Relaxed point defects in CoGa4 (R-3m)

Each is one defect in a periodic cell, named by the atoms that it adds and removes. Nearby atoms may have rearranged, and its site needn't be the most stable one. Unless it was free, the lattice is the bulk crystal's, which may come from another functional.

One Co vacancy (Co10Ga44), relaxed in r2SCAN:
54
Lattice="-7.8329 -2.2612 6.2316 -1.9582 -7.9141 -6.2316 7.8329 -6.7835 0" pbc="T T T"
Ga -0.048 -9.017 -5.418
Ga -1.951 -7.919 -3.888
Ga 1.956 -14.676 -3.817
Ga -0.012 -11.303 -3.827
Ga 3.893 -11.318 -3.831
Ga 1.963 -7.921 -3.831
Ga -0.017 -13.567 -2.398
Ga -1.974 -10.17 -2.407
Ga 1.944 -10.183 -2.404
Ga 5.853 -10.183 -2.417
Ga -3.91 -6.785 -2.4
Ga 0.011 -6.774 -2.402
Ga -5.861 -12.454 -0.753
Ga -7.874 -9.075 -0.823
Ga -0.002 -9.048 -0.762
Ga 3.917 -9.037 -0.768
Ga -1.95 -5.631 -0.757
Ga -0.006 -2.208 -0.841
Ga 1.935 -12.454 -0.731
Ga -1.957 -12.446 -0.745
Ga -3.945 -9.055 -0.748
Ga 1.98 -5.635 -0.721
Co -3.881 -13.623 0.001
Co -0.028 -13.623 0.006
Co -5.932 -10.184 0
Co -1.965 -10.172 -0.005
Co 1.954 -10.18 -0.003
Co -3.912 -6.779 0.003
Co 0.007 -6.787 0.005
Co 3.974 -6.774 0
Co -1.93 -3.335 -0.006
Co 1.923 -3.336 -0.001
Ga -3.938 -11.324 0.721
Ga 1.987 -7.904 0.748
Ga -3.893 -4.505 0.731
Ga -0.001 -4.512 0.745
Ga -1.952 -14.751 0.841
Ga -0.008 -11.327 0.757
Ga -5.875 -7.922 0.768
Ga -1.956 -7.911 0.762
Ga 5.916 -7.884 0.823
Ga 3.903 -4.504 0.753
Ga -1.969 -10.185 2.402
Ga 1.952 -10.173 2.4
Ga -7.812 -6.776 2.417
Ga -3.902 -6.776 2.404
Ga 0.016 -6.789 2.407
Ga -1.941 -3.392 2.398
Ga -3.921 -9.038 3.831
Ga -1.946 -5.655 3.827
Ga -5.851 -5.641 3.831
Ga -3.914 -2.283 3.817
Ga -0.007 -9.04 3.888
Ga -1.91 -7.941 5.418

One Ga vacancy (Co11Ga43), relaxed in r2SCAN:
54
Lattice="-7.8329 -2.2612 6.2316 -1.9582 -7.9141 -6.2316 7.8329 -6.7835 0" pbc="T T T"
Ga 1.993 -12.459 -5.424
Ga -0.007 -9.047 -5.407
Ga 1.983 -14.734 -3.786
Ga 0.009 -11.304 -3.764
Ga 3.954 -11.314 -3.786
Ga -1.963 -7.878 -3.811
Ga 1.975 -7.94 -3.785
Ga -1.946 -10.116 -2.361
Ga 0.008 -6.782 -2.398
Ga 0.242 -13.463 -2.34
Ga -5.822 -10.204 -2.343
Ga 1.993 -10.187 -2.337
Ga 5.906 -10.171 -2.339
Ga -3.918 -6.792 -2.337
Ga -1.937 -12.424 -0.768
Ga -7.816 -9.052 -0.771
Ga 0.033 -9.052 -0.721
Ga 3.943 -9.062 -0.677
Ga -3.898 -9.038 -0.675
Ga -1.941 -5.661 -0.717
Ga 1.973 -5.668 -0.713
Ga -5.913 -12.429 -0.626
Ga 2.037 -12.41 -0.627
Ga 0.017 -2.328 -0.612
Co -1.951 -16.949 -0.001
Co -3.89 -13.57 0.017
Co 0.02 -13.569 0.005
Co -1.935 -10.164 0.036
Co 0.016 -6.799 -0.044
Co 3.924 -6.802 0.047
Co -5.877 -10.168 0.059
Co 1.988 -10.151 0.077
Co -3.863 -6.794 0.08
Co -1.932 -3.427 0.071
Co 1.96 -3.436 0.09
Ga -1.937 -14.693 0.789
Ga -3.89 -11.303 0.795
Ga 0.016 -11.304 0.788
Ga -5.857 -7.91 0.823
Ga 5.89 -7.92 0.81
Ga -1.854 -7.884 0.904
Ga 1.905 -7.87 0.903
Ga 0.014 -4.64 0.922
Ga -3.89 -4.525 0.867
Ga -1.952 -10.186 2.436
Ga -7.829 -6.764 2.428
Ga 1.982 -10.167 2.464
Ga -3.894 -6.827 2.47
Ga -1.902 -3.391 2.458
Ga 0.002 -9.291 3.888
Ga -3.924 -9.094 3.881
Ga -5.871 -5.658 3.895
Ga -2.138 -5.542 3.896
Ga -1.957 -7.928 5.463
